Relaxed crystal structures

Sr2MgWO6 (R-3), relaxed in r2SCAN:
{"group": "R-3", "cell": {"a": 5.605, "c": 13.64}, "sites": [["Sr", "6c", 0, 0, 0.2499], ["Mg", "3a", 0, 0, 0], ["W", "3b", 0, 0, 0.5], ["O", "18f", 0.2126, 0.3463, 0.086]]}

Li2WSiO6 (R3), relaxed in r2SCAN:
{"group": "R3", "cell": {"a": 4.912, "c": 12.771}, "sites": [["W", "3a", 0, 0, 0.16], ["Li", "3a", 0, 0, 0.3782], ["Si", "3a", 0, 0, 0.6594], ["Li", "3a", 0, 0, 0.882], ["O", "9b", 0.2757, -0.0665, 0.2516], ["O", "9b", 0.6841, 0.9456, 0.7459]]}

Li2GeWO6 (Pnn2), relaxed in r2SCAN:
{"group": "Pnn2", "cell": {"a": 4.965, "b": 4.88, "c": 8.325}, "sites": [["W", "2a", 0, 0, 0.98], ["Ge", "2b", 0, 0.5, 0.6754], ["Li", "2a", 0, 0, 0.3886], ["Li", "2b", 0, 0.5, 0.2446], ["O", "4c", 0.32, 0.2081, 0.0095], ["O", "4c", 0.3626, 0.2457, 0.3331], ["O", "4c", 0.316, 0.306, 0.6608]]}

Li2GeWO6 (R3), relaxed in r2SCAN:
{"group": "R3", "cell": {"a": 5.018, "c": 14.107}, "sites": [["W", "3a", 0, 0, 0.158], ["Li", "3a", 0, 0, 0.3621], ["Li", "3a", 0, 0, 0.6439], ["Ge", "3a", 0, 0, 0.8597], ["O", "9b", 0.3205, 0.0366, 0.2513], ["O", "9b", 0.6838, 0.9715, 0.7668]]}
